Relaxed structures: amorphous C50H50 at 2.073 g/cm³

A learned potential made each cell by melting and quenching, and DFT then relaxed it at 0 K.

A cell of the glass, at a fixed density (76 C and 76 H atoms), relaxed in r2SCAN+rVV10:
152
Lattice="9.2544 0 0 0 9.2544 0 0 0 9.2544" pbc="T T T"
H 2.494 2.712 0.101
C 7.368 5.043 0.1
H 4.648 8.536 0.087
C 8.463 0.737 0.204
C 7.009 1.133 0.175
H 4.507 1.926 0.209
C 8.473 6.057 0.161
H 7.72 4.043 0.336
C 5.113 6.26 0.389
H 4.126 5.811 0.556
C 8.231 7.416 0.573
H 1.619 4.828 0.831
C 2.735 0.238 0.891
C 6.163 5.36 0.92
H 5.146 7.166 0.989
H 5.782 8.885 1.01
H 9.04 3.711 1.066
H 3.384 7.452 1.066
H 1.859 0.808 1.178
H 3.586 0.754 1.304
C 6.34 0.485 1.373
H 1.173 2.731 1.359
H 7.005 2.871 1.362
H 1.683 7.676 1.38
C 2.666 8.125 1.506
H 4.87 2.023 1.612
C 8.694 0.776 1.709
C 0.316 3.183 1.829
H 0.55 5.922 1.788
C 7.734 7.735 1.765
H 2.874 2.379 1.859
H 3.231 4.088 1.882
H 0.396 0.324 1.962
C 5.424 1.332 2.225
C 6.101 4.992 2.193
C 7.542 9.152 2.2
H 8.128 4.87 2.342
C 8.657 2.145 2.427
C 7.297 2.871 2.408
C 3.067 3.214 2.508
H 4.069 5.578 2.508
H 7.475 6.959 2.463
H 5.674 7.839 2.468
H 2.097 5.813 2.609
H 2.901 8.166 2.561
C 1.032 5.574 2.7
H 4.702 0.724 2.77
C 7.292 4.346 2.779
H 0.565 8.15 2.795
C 0.788 4.1 2.929
H 3.979 2.988 3.03
H 1.866 1.256 3.146
C 4.975 5.346 3.082
C 6.19 2.196 3.151
C 1.947 3.372 3.509
C 5.46 7.801 3.521
H 5.539 2.918 3.628
H 4.496 8.343 3.647
H 0.038 4.098 3.713
H 4.73 4.486 3.697
H 8.574 6.229 3.67
C 7.48 9.128 3.703
C 9.167 1.839 3.834
C 0.385 6.339 3.828
H 1.908 7.701 3.78
C 0.828 7.762 3.768
H 6.585 1.59 3.942
C 1.444 1.963 3.872
H 7.312 4.525 3.852
C 5.247 6.439 3.995
C 6.522 8.452 4.348
C 8.602 0.538 4.423
H 2.774 5.123 4.351
H 8.795 2.629 4.476
C 2.448 4.151 4.703
H 7.05 2.905 4.817
H 0.587 5.878 4.793
C 0.405 8.797 4.821
H 5.317 1.022 4.929
H 8.005 6.797 4.993
H 3.147 8.217 4.966
C 2.017 1.523 5.226
H 3.537 6.365 5.218
C 1.619 0.15 5.309
C 3.556 3.397 5.313
C 4.623 6.408 5.312
H 8.156 0.839 5.351
C 3.442 2.014 5.374
H 1.629 4.335 5.405
H 4.566 8.488 5.587
C 4.779 3.863 5.73
H 9.25 8.236 5.672
C 4.799 1.492 5.769
C 6.714 5.427 5.798
C 6.473 7.98 5.807
C 2.572 8.528 5.85
H 0.538 2.883 5.932
C 7.028 2.998 5.884
H 1.743 6.553 5.944
C 7.368 6.757 5.863
C 5.235 5.229 6.018
C 5.003 7.659 6.082
C 7.516 4.373 6.179
H 7.734 2.274 6.253
C 5.575 2.75 6.319
C 1.208 2.191 6.411
H 4.778 0.748 6.543
H 3.005 5.07 6.521
H 3.224 9.128 6.455
H 7.098 0.649 6.608
C 2.062 7.35 6.609
H 8.742 0.999 6.774
C 8.725 4.616 6.854
C 6.976 8.88 6.924
H 1.889 2.775 7.021
C 8.264 6.967 7.028
H 1.158 7.667 7.109
H 0.928 0.283 7.311
C 0.412 1.228 7.261
H 9.249 3.778 7.256
C 9.055 5.848 7.395
C 4.885 5.303 7.49
C 3.375 5.382 7.487
C 4.442 7.574 7.53
C 3.087 6.852 7.594
C 8.129 8.2 7.567
H 6.228 8.952 7.691
H 7.524 2.2 7.837
C 5.498 2.529 7.842
H 5.275 4.453 8.014
H 4.898 0.409 8.107
H 2.76 1.086 8.15
H 6.374 6.779 8.05
C 5.325 6.549 8.196
H 7.058 4.907 8.313
H 2.117 8.742 8.292
C 6.664 1.945 8.417
C 2.697 4.469 8.389
C 4.274 8.832 8.377
C 4.399 2.582 8.622
H 2.744 7.03 8.605
C 2.896 0.136 8.656
C 0.134 1.655 8.671
H 8.966 2.653 8.701
C 3.168 3.253 8.711
C 0.522 5.899 8.677
H 1.067 6.816 8.823
H 0.819 3.845 8.926
H 0.526 8.465 8.888
C 8.691 8.545 8.917
C 1.393 4.748 9.031
H 1.086 1.705 9.172

A cell of the glass, at a fixed density (76 C and 76 H atoms), relaxed in r2SCAN+rVV10:
152
Lattice="9.2544 0 0 0 9.2544 0 0 0 9.2544" pbc="T T T"
C 6.806 7.17 0.124
C 4.254 8.726 0.138
H 3.552 2.111 0.15
C 8.276 7.325 0.188
C 2.849 9.113 0.184
C 6.006 1.781 0.331
H 8.26 4.569 0.255
C 6.554 5.713 0.251
C 6.415 3.051 0.384
C 2.568 4.564 0.441
C 1.307 5.481 0.363
C 1.863 7.968 0.412
H 1.23 2.928 0.502
H 4.006 6.122 0.8
C 0.699 8.827 0.786
H 6.377 7.658 0.98
C 3.088 2.2 1.108
C 2.07 3.273 1.093
H 7.429 0.133 1.203
C 3.592 5.249 1.297
H 2.228 7.504 1.334
C 4.996 9.064 1.327
C 2.598 0.8 1.376
C 5.551 1.078 1.447
C 8.899 7.984 1.372
H 9.083 2.137 1.616
H 4.383 4.564 1.572
C 1.197 0.581 1.679
C 6.609 3.711 1.744
H 8.972 3.912 1.738
C 6.609 5.246 1.666
C 0.664 5.689 1.68
H 3.847 2.499 1.816
H 7.632 3.388 2.005
C 7.91 8.892 2.044
H 7.512 5.658 2.124
H 3.184 0.418 2.224
H 3.121 5.605 2.218
H 5.769 5.672 2.191
C 0.272 6.903 2.241
H 4.541 7.255 2.218
C 0.292 1.488 2.372
C 0.42 4.457 2.384
C 4.908 8.247 2.394
C 1.589 3.542 2.491
H 7.145 8.315 2.541
C 5.553 1.667 2.72
C 5.751 3.116 2.842
H 1.417 8.98 2.829
C 8.389 0.725 2.959
H 2.388 4.029 3.035
H 7.579 1.423 3.089
C 1.14 2.341 3.283
H 9.134 4.605 3.297
H 4.316 6.297 3.536
C 0.712 7.143 3.541
H 3.35 8.06 3.478
H 2.021 1.746 3.554
C 5.411 8.649 3.643
C 5.514 0.819 3.796
H 6.737 5.382 3.75
C 1.345 8.402 3.845
H 8.589 0.338 3.946
C 5.259 3.853 3.872
H 7.82 7.389 3.975
H 7.807 3.611 4.163
C 5.879 5.129 4.341
H 1.329 5.216 4.334
H 3.579 2.563 4.383
H 3.294 4.318 4.355
C 4.947 6.327 4.412
C 2.738 8.138 4.36
H 0.843 9.181 4.401
H 8.191 5.272 4.481
C 0.566 2.819 4.596
C 4.015 3.533 4.614
C 0.832 6.135 4.617
C 5.562 7.674 4.617
H 5.653 1.281 4.755
H 1.065 3.758 4.816
H 2.782 7.149 4.808
C 8.334 3.045 4.924
H 4.105 0.486 5.001
H 7.785 2.111 4.978
C 7.958 7.281 5.044
H 7.247 0.499 5.196
C 8.668 5.922 5.197
H 4.24 6.135 5.225
H 6.269 4.937 5.341
H 8.689 8.032 5.298
C 3.279 9.125 5.283
H 0.981 2.178 5.356
H 1.431 6.553 5.398
H 9.183 1.041 5.693
H 4.118 3.645 5.681
C 6.617 7.777 5.662
H 1.008 8.072 6.037
C 6.937 9.206 6.075
C 2.496 0.339 6.28
H 4.761 2.042 6.302
C 8.347 3.672 6.325
H 2.064 3.955 6.419
H 6.034 0.429 6.457
H 5.779 3.668 6.463
C 8.503 5.171 6.482
H 0.119 3.426 6.562
H 3.689 5.46 6.611
H 5.131 6.718 6.648
C 1.22 8.932 6.645
C 0.079 0.612 6.683
C 2.785 1.539 6.926
H 1.433 5.967 6.861
H 6.704 6.093 6.927
C 6.149 6.994 6.857
H 7.075 2.071 6.992
H 2.463 7.369 7.015
C 8.071 9.191 7.077
C 4.132 2.044 7.193
H 8.309 8.162 7.287
H 5.421 5.088 7.363
C 1.726 2.247 7.476
C 7.649 2.872 7.452
C 1.911 3.707 7.48
C 5.545 4.034 7.458
C 2.129 6.477 7.513
H 4.088 8.071 7.454
C 0.494 1.69 7.604
C 3.327 5.621 7.626
H 0.997 4.215 7.736
C 8.432 5.66 7.747
H 1.299 8.581 7.659
H 4.572 1.248 7.805
H 7.781 0.339 8.041
C 4.291 3.376 7.966
H 6.559 8.708 8.045
C 3.057 4.29 8.223
H 4.104 6.139 8.175
C 6.112 7.747 8.158
C 6.779 3.716 8.32
C 4.718 8.131 8.329
C 8.704 2.323 8.367
H 2.59 0.414 8.547
C 9.063 6.789 8.498
H 6.021 1.258 8.641
C 7.574 4.908 8.737
C 1.353 6.761 8.772
H 4.589 3.098 8.958
H 9.097 3.138 8.957
H 0.337 0.101 9.131
H 8.263 1.636 9.082
H 0.622 4.827 9.091
H 5.561 5.5 9.124

A cell of the glass, at a fixed density (76 C and 76 H atoms), relaxed in r2SCAN+rVV10:
152
Lattice="9.2544 0 0 0 9.2544 0 0 0 9.2544" pbc="T T T"
H 6.733 3.688 0.12
C 4.724 7.563 0.068
C 7.875 0.345 0.226
C 0.006 2.946 0.161
H 7.312 8.675 0.153
C 5.026 0.911 0.336
H 2.678 6.513 0.296
C 1.131 8.62 0.293
C 2.11 0.408 0.402
H 7.95 4.919 0.41
C 3.174 2.454 0.487
H 0.897 5.173 0.504
H 6.439 5.803 0.47
H 5.12 3.549 0.625
H 0.532 2.14 0.659
C 2.959 5.559 0.699
H 8.743 3.528 0.907
C 7.304 5.503 1.043
H 2.481 2.907 1.189
C 4.017 1.434 1.301
C 1.654 5.091 1.264
H 4.946 5.133 1.317
H 7.873 6.388 1.29
C 2.894 0.468 1.507
C 4.628 7.247 1.538
H 9.191 7.347 1.464
C 7.998 0.811 1.617
H 8.281 1.846 1.618
C 0.515 8.262 1.614
H 5.983 8.77 1.552
H 1.609 4.094 1.682
C 4.146 5.769 1.66
H 6.828 2.727 1.786
H 3.814 7.859 1.867
H 2.28 7.17 1.967
H 6.767 7.336 2.028
H 7.026 0.809 2.1
H 1.354 5.76 2.05
C 5.858 7.898 2.173
C 6.301 3.528 2.271
H 9.113 5.08 2.323
C 8.942 0.004 2.358
C 7.017 4.805 2.353
H 0.176 2.788 2.477
C 1.679 7.884 2.496
C 4.632 1.814 2.657
H 5.439 1.124 2.846
C 5.101 3.202 2.805
C 2.535 9.079 2.766
H 2.683 4.878 2.866
C 8.402 4.637 2.995
C 3.685 5.276 3.016
H 6.417 5.483 2.956
H 1.948 0.539 3.322
H 2.205 2.385 3.322
C 8.943 3.256 3.324
H 0.39 6.506 3.324
H 3.875 1.632 3.399
H 3.385 8.858 3.395
H 6.455 0.08 3.623
C 4.266 4.034 3.555
C 5.889 8.414 3.58
C 8.921 0.055 3.703
C 1.091 7.25 3.698
H 3.883 7.268 3.666
H 8.44 5.241 3.904
C 7.956 2.39 4.026
H 1.296 4.421 4.045
C 3.468 6.348 4.035
H 7.497 7.122 4.003
H 4.908 8.664 3.97
C 1.763 2.388 4.322
H 5.9 6.528 4.268
C 8.154 1.061 4.433
H 1.202 1.469 4.426
C 0.793 3.51 4.351
C 6.525 7.39 4.421
C 0.238 8.217 4.433
H 7.057 4.212 4.452
C 2.094 6.587 4.585
C 7.11 3.194 4.743
H 4.169 0.845 4.869
C 3.766 3.656 4.89
H 5.846 5.123 4.902
H 4.087 6.06 4.857
H 1.68 5.682 5.006
H 2.163 8.93 5.184
C 2.862 2.519 5.345
H 3.278 4.537 5.292
H 2.208 7.227 5.431
H 4.627 3.488 5.515
H 4.021 7.388 5.554
C 7.595 0.691 5.657
C 3.553 1.214 5.678
C 9.069 7.931 5.654
C 0.222 3.663 5.758
H 8.732 4.452 5.775
H 5.426 9.243 5.761
C 6.554 2.881 5.947
C 6.673 7.64 5.894
H 8.977 2.737 5.995
C 5.829 5.269 5.969
C 2.509 0.167 6.082
H 0.645 1.258 6.061
H 0.189 7.052 6.144
H 4.84 5.62 6.185
H 7.825 5.914 6.181
C 7.88 8.571 6.206
C 6.788 1.585 6.368
H 4.224 1.42 6.516
C 6.841 6.267 6.471
C 4.25 7.703 6.544
C 5.52 8.427 6.473
C 1.302 3.984 6.683
C 5.94 3.978 6.673
C 1.34 0.839 6.769
C 2.426 3.04 6.756
H 3.142 5.748 6.786
C 3.071 8.427 7.088
H 3.306 3.507 7.212
H 4.422 6.839 7.157
C 2.273 6.099 7.314
H 7.93 8.624 7.297
H 0.774 0.129 7.352
C 1.216 5.179 7.354
C 6.321 1.148 7.64
C 1.995 1.865 7.594
H 8.965 1.964 7.605
H 6.812 6.297 7.562
C 2.107 7.416 7.601
C 5.767 9.104 7.731
H 7.891 3.296 7.834
H 8.376 4.998 7.791
C 9.227 5.65 7.836
C 5.459 4.122 7.911
H 3.376 9.057 7.917
H 5.041 5.1 8.139
C 8.348 2.454 8.345
C 9.176 6.825 8.483
C 1.04 7.703 8.527
C 7.325 1.445 8.725
C 2.407 1.573 8.829
C 5.888 1.872 8.896
H 5.458 6.905 8.853
H 8.26 7.156 8.935
H 3.784 7.324 8.856
C 5.108 8.938 8.939
H 0.76 3.56 8.956
H 8.86 0.162 9.058
C 5.765 3.322 9.057
H 3.249 4.969 9.089
H 3.673 3.229 9.198

A cell of the glass, at a fixed density (76 C and 76 H atoms), relaxed in r2SCAN+rVV10:
152
Lattice="9.2544 0 0 0 9.2544 0 0 0 9.2544" pbc="T T T"
C 8.845 3.191 0.011
C 7.38 3.609 0.023
C 0.484 4.401 0.035
H 0.089 1.267 0.349
C 1.137 7.123 0.347
C 4.696 8.6 0.349
C 2.913 3.83 0.412
H 0.398 6.369 0.489
C 7.248 7.896 0.542
C 4.376 1.879 0.583
H 2.767 5.822 0.584
H 7.175 1.527 0.816
C 0.522 8.406 0.949
C 9.135 2.122 1.03
H 0.422 4.838 1.021
C 2.361 6.665 1.099
H 3.128 7.407 1.086
C 5.849 7.72 1.129
H 7.738 5.748 1.217
C 5.638 6.186 1.19
H 4.006 8.757 1.176
H 1.961 2.053 1.303
H 5.682 3.694 1.298
C 6.741 3.915 1.383
C 8.349 8.331 1.504
C 7.862 1.697 1.635
H 2.464 8.927 1.643
C 6.851 5.419 1.749
C 3.058 4.096 1.805
H 4.78 5.939 1.818
C 4.178 1.931 1.921
C 1.074 2.037 1.915
C 1.486 8.765 2.098
H 8.378 7.536 2.247
C 7.98 0.353 2.334
H 6 0.83 2.334
C 7.279 2.91 2.403
H 1.117 4.601 2.418
H 4.361 1.046 2.514
C 2.024 6.405 2.495
H 1.139 2.866 2.6
C 3.623 3.064 2.593
C 5.843 8.089 2.621
H 8.892 4.264 2.727
C 2.12 4.898 2.728
C 1.113 0.789 2.777
H 4.803 8.365 2.798
C 6.595 0.118 2.898
H 6.401 2.609 2.974
C 1.533 7.542 3.051
C 7.061 5.837 3.2
H 8.038 6.324 3.226
C 8.191 3.69 3.332
H 4.037 6.231 3.341
C 9.037 0.563 3.41
H 1.88 0.998 3.516
C 6.07 6.919 3.629
C 3.299 3.151 3.933
H 8.193 8.02 3.945
H 8.757 1.448 3.968
H 8.79 3.075 3.988
C 2.304 4.239 4.103
C 7.307 4.647 4.109
H 0.411 5.692 4.147
H 3.473 8.293 4.082
C 4.695 6.509 4.164
C 6.417 0.609 4.296
H 6.573 1.692 4.28
H 6.383 4.091 4.256
C 8.985 8.646 4.336
H 4.095 1.345 4.422
H 1.355 3.792 4.4
C 0.923 7.725 4.402
H 5.368 0.541 4.494
H 6.523 7.412 4.489
H 4.729 4.426 4.557
C 4.113 7.766 4.796
H 2.525 4.958 4.872
H 2.13 0.581 5.038
C 3.935 2.276 4.961
C 0.486 6.391 4.974
H 4.93 8.425 5.039
C 4.713 5.344 5.117
H 1.632 8.181 5.076
H 4.938 2.654 5.212
H 7.57 2.451 5.35
H 1.296 2.052 5.384
H 7.77 7.157 5.406
C 7.134 0.238 5.532
C 7.794 5.038 5.502
H 0.337 3.884 5.563
H 1.235 5.973 5.64
C 8.431 9.146 5.617
H 3.836 5.312 5.746
C 8.426 6.367 5.699
C 1.917 1.276 5.849
H 5.543 5.358 5.793
H 2.614 6.818 5.946
C 8.687 4.04 6.134
H 6.909 4.994 6.116
C 3.375 7.578 6.06
H 5.982 7.027 6.157
C 3.252 1.808 6.258
C 7.91 2.808 6.309
H 2.846 8.492 6.274
H 5.341 0.842 6.411
H 3.794 0.922 6.59
C 6.326 0.549 6.727
H 2.068 4.475 6.748
C 9.195 0.103 6.81
H 8.456 2.02 6.798
H 8.579 6.511 6.763
C 1.202 0.602 6.922
H 7.027 3.064 6.882
H 9.004 4.448 7.086
H 1.196 3.026 7.171
C 5.689 7.292 7.174
H 5.393 2.832 7.348
C 4.197 7.22 7.287
H 6.75 1.32 7.356
C 3.269 2.814 7.39
H 3.984 6.163 7.42
H 0.771 7.347 7.417
C 2.037 3.646 7.474
H 4.68 4.474 7.502
H 6.674 5.448 7.493
C 6.372 8.552 7.464
C 4.554 3.425 7.685
H 2.106 6.312 7.907
H 4.822 0.866 8.143
C 6.317 6.258 8.11
C 1.575 7.232 8.131
C 8.682 9.106 8.12
H 8.998 2.718 8.297
C 2.487 8.416 8.303
C 7.47 8.387 8.336
C 1.682 0.427 8.355
C 3.792 8.076 8.473
H 7.316 4.448 8.606
H 0.036 5.098 8.584
H 8.469 6.455 8.628
C 7.517 6.923 8.724
H 2.212 1.277 8.78
H 6.788 2.826 8.809
C 3.879 2.931 8.945
C 1.852 4.105 8.86
H 4.32 5.863 8.903
C 0.431 0.038 9.037
H 5.439 4.617 9.133
C 5.355 5.677 9.115
C 5.076 0.765 9.18
H 6.149 0.917 9.243

A cell of the glass, at a fixed density (76 C and 76 H atoms), relaxed in r2SCAN+rVV10:
152
Lattice="9.2544 0 0 0 9.2544 0 0 0 9.2544" pbc="T T T"
H 2.013 4.531 0.073
C 0.855 6.723 0.091
H 5.811 9.242 0.08
H 2.62 2.362 0.153
H 4.443 4.257 0.241
C 3.281 6.879 0.282
H 6.923 2.939 0.357
C 8.562 4.294 0.411
C 1.992 7.657 0.354
C 4.49 7.745 0.395
H 2.246 0.756 0.498
H 6.489 6.91 0.505
C 9.011 0.064 0.606
C 8.938 1.467 0.615
H 7.995 5.171 0.726
H 5.039 2.736 0.881
H 0.539 6.299 1.022
C 2.212 4.799 1.104
C 5.615 7.081 1.135
C 3.081 5.809 1.311
H 5.249 4.977 1.395
H 6.722 1.237 1.646
C 0.134 2.232 1.619
C 9.185 3.696 1.603
C 1.826 8.346 1.659
H 2.466 9.225 1.704
H 5.391 0.136 1.813
H 3.911 1.894 1.846
C 4.526 2.788 1.825
H 3.844 3.63 1.838
H 5.947 7.816 1.83
C 0.383 8.709 1.809
C 5.276 5.88 1.99
H 9.154 7.75 2.014
C 1.106 4.498 2.065
H 0.636 5.476 2.243
H 7.551 8.199 2.152
C 6.204 0.588 2.357
H 8.449 3.864 2.403
H 6.525 3.051 2.529
H 7.151 5.024 2.549
H 1.88 1.654 2.602
C 3.846 6.044 2.557
H 4.101 8.123 2.6
C 0.811 1.688 2.845
C 5.541 2.797 2.945
C 7.151 8.846 2.918
H 3.665 0.517 3.045
C 6.361 5.61 3.029
H 1.519 6.765 3.047
C 2.09 7.696 2.99
C 0.376 0.233 3.119
C 3.559 7.389 3.197
H 3.664 5.243 3.261
C 1.395 4.027 3.427
H 6.826 6.524 3.363
C 5.588 1.384 3.46
H 3.098 2.608 3.552
H 2.448 3.895 3.581
H 6.554 8.207 3.568
C 8.255 0.207 3.753
C 4.18 0.892 3.925
H 7.98 1.244 3.925
C 0.613 2.806 3.9
H 8.802 3.037 3.9
C 1.464 8.726 3.917
H 8.932 6.935 3.953
C 5.275 3.676 4.089
H 1.131 4.822 4.078
C 5.772 4.9 4.184
H 8.708 5.057 4.222
H 2.192 0.179 4.257
H 6.241 1.353 4.332
C 3.424 2.12 4.444
H 5.109 7.162 4.576
C 4.098 7.573 4.6
H 2.71 5.193 4.812
C 8.359 7.238 4.825
H 1.101 8.252 4.81
H 1.521 6.457 4.852
C 8.151 8.689 5.039
C 4.279 9.066 4.988
C 4.517 2.942 5.118
H 5.641 5.477 5.086
C 1.046 2.824 5.337
H 7.674 4.198 5.263
C 8.495 4.896 5.278
H 7.112 8.846 5.296
H 5.321 9.116 5.295
H 7.822 1.751 5.417
C 2.259 5.932 5.449
C 2.317 2.048 5.464
H 5.165 2.171 5.5
C 7.99 6.294 5.708
C 3.372 6.892 5.8
H 6.265 3.527 5.942
C 0.463 4.21 5.976
H 0.343 0.644 6.071
H 3.115 4.078 6.118
C 3.485 0.059 6.29
C 4.123 3.762 6.268
H 4.723 4.66 6.257
H 4.14 6.321 6.317
C 8.988 9.03 6.255
C 7.992 2.243 6.361
H 0.409 8.208 6.433
H 5.917 1.139 6.536
C 2.493 1.182 6.461
C 0.12 2.825 6.494
C 1.442 5.223 6.552
C 6.773 3.039 6.741
C 7.009 6.765 6.734
C 2.916 7.984 6.726
H 6.095 8.733 6.656
H 1.84 7.985 6.812
H 4.273 0.224 6.997
H 0.854 5.995 7.036
C 6.867 8.23 7.222
H 2.077 4.781 7.32
C 6.177 1.79 7.378
H 7.923 4.655 7.407
C 6.045 6.128 7.428
C 8.071 9.149 7.466
C 7.686 1.339 7.586
H 8.957 6.939 7.609
C 4.158 3.207 7.684
H 3.304 7.805 7.703
C 1.724 1.26 7.759
C 0.646 2.392 7.828
C 7.14 4.002 7.785
H 5.308 6.811 7.84
H 1.212 0.312 7.889
H 3.119 3.105 7.954
C 4.864 1.941 8.091
H 3.972 5.178 8.134
C 6.032 4.893 8.197
H 6.445 8.139 8.203
H 1.133 3.226 8.334
C 4.636 4.388 8.457
H 3.266 6.421 8.55
C 8.55 2.096 8.602
C 8.896 7.205 8.657
C 8.673 8.637 8.745
C 4.125 1.002 8.757
H 1.249 5.921 8.755
H 2.018 8.416 8.842
H 0.04 4.646 8.948
C 2.677 1.357 8.985
C 7.725 3.317 8.961
H 8.022 6.653 9.004
H 6.346 5.267 9.175
C 4.75 9.027 9.237

A cell of the glass, at a fixed density (76 C and 76 H atoms), relaxed in r2SCAN+rVV10:
152
Lattice="9.2544 0 0 0 9.2544 0 0 0 9.2544" pbc="T T T"
H 1.216 3.678 0.006
H 5.546 7.214 0.012
C 2.962 0.802 0.135
H 6.567 4.153 0.144
C 0.789 6.997 0.063
H 3.582 6.365 0.241
H 1.972 0.448 0.381
C 1.352 4.678 0.384
H 2.406 4.913 0.394
H 3.099 3.167 0.512
H 8.128 5.151 0.475
H 5.016 1.65 0.597
H 5.837 9.206 0.75
C 7.1 1.485 0.784
H 0.345 2.132 0.821
C 5.844 2.276 0.924
H 3.255 1.393 0.992
H 4.609 5.331 1.137
C 5.301 7.286 1.054
H 7.426 7.254 1.053
C 4.931 8.739 1.095
C 4.148 6.305 1.158
C 8.832 9.18 1.228
H 2.626 8.068 1.339
C 7.667 0.53 1.581
H 6.198 4.831 1.635
C 0.757 7.07 1.584
H 1.87 2.128 1.668
C 6.633 6.952 1.733
C 0.802 2.248 1.8
C 0.836 4.685 1.776
H 4.209 4.237 2.128
H 7.854 5.19 2.061
C 2.216 7.483 2.143
C 6.836 5.526 2.155
C 0.212 8.327 2.227
H 3.685 0.716 2.315
H 2.637 5.398 2.323
C 3.213 6.315 2.348
C 4.6 0.133 2.426
H 0.454 1.463 2.439
C 5.567 2.566 2.37
C 0.49 3.542 2.362
C 0.492 5.89 2.441
H 7.231 0.188 2.479
H 7.69 3.043 2.464
H 3.456 2.744 2.55
H 6.781 7.599 2.591
H 2.009 0.296 2.683
C 4.344 3.365 2.743
H 8.703 8.083 2.943
C 5.486 1.196 3.037
H 5.155 6.166 3.035
C 1.546 8.625 3.004
C 6.862 2.902 3.145
H 4.298 8.645 3.146
H 6.624 5.395 3.199
H 9.245 3.619 3.31
C 4.188 6.196 3.491
H 2.09 1.927 3.61
C 6.816 1.577 3.818
C 0.322 5.917 3.814
H 5.762 8.052 3.752
H 6.825 3.729 3.853
H 4.233 7.136 3.986
H 7.762 7.108 3.973
H 8.895 1.311 4.147
H 1.917 4.54 4.127
H 7.997 9.088 4.143
C 4.422 3.722 4.182
H 3.569 0.543 4.41
C 7.964 0.869 4.476
C 5.467 1.436 4.466
C 1.41 8.658 4.519
C 1.719 2.066 4.616
H 0.783 2.589 4.579
C 4.305 5.139 4.566
H 6.399 5.379 4.63
C 8.489 6.571 4.56
C 1.35 5.274 4.692
H 2.033 6.106 4.837
H 0.476 8.238 4.828
C 5.751 8.207 4.808
H 3.22 7.332 4.912
C 4.889 2.672 5.034
H 8.707 3.636 5.05
H 7.948 5.741 5.004
H 2.46 2.701 5.088
C 5.672 0.238 5.285
C 1.702 0.741 5.295
H 3.543 5.266 5.316
C 5.648 5.688 5.338
C 2.625 8.112 5.326
C 3.139 0.259 5.352
H 8.76 7.186 5.422
C 5.732 7.109 5.635
C 7.845 0.836 5.968
C 9.021 3.925 6.052
C 1.06 4.684 6.087
H 3.781 0.541 6.17
H 1.904 4.018 6.243
C 5.069 2.75 6.366
H 8.251 4.578 6.42
C 6.412 0.554 6.509
H 6.742 4.376 6.522
C 1.084 0.686 6.703
H 9.037 3.033 6.659
H 3.804 4.356 6.702
C 5.87 4.987 6.657
H 3.255 5.939 6.669
C 2.209 7.762 6.679
C 8.855 0.805 6.844
H 1.768 2.662 6.801
H 0.441 6.492 6.86
C 4.775 4.016 7.039
H 8.079 6.464 7.019
C 5.645 7.37 7.079
C 5.8 1.762 7.19
C 1.125 5.732 7.211
C 2.472 6.436 7.215
H 7.52 8.245 7.289
C 1.369 8.569 7.339
H 7.36 3.177 7.358
H 4.601 7.526 7.365
C 6.504 8.573 7.417
H 3.623 1.393 7.468
C 1.637 1.871 7.513
C 6.165 6.048 7.693
H 5.139 1.341 7.939
C 6.779 2.563 8.018
C 7.626 6.219 7.975
C 2.945 1.742 8.218
H 0.891 2.233 8.213
H 2.688 3.804 8.201
H 2.796 6.51 8.248
C 8.571 0.817 8.275
H 8.425 4.192 8.327
H 4.475 9.088 8.308
C 4.656 3.804 8.502
H 6.412 8.845 8.461
H 5.659 5.793 8.604
H 7.749 7.117 8.568
C 0.803 8.192 8.612
C 3.343 3.112 8.713
C 8.448 5.209 8.703
C 0.665 5.631 8.695
C 7.624 1.662 8.784
H 4.437 4.772 8.914
H 3.361 8.029 9.033
C 5.969 3.314 9.073
C 3.917 8.936 9.222
C 9.237 9.232 9.168
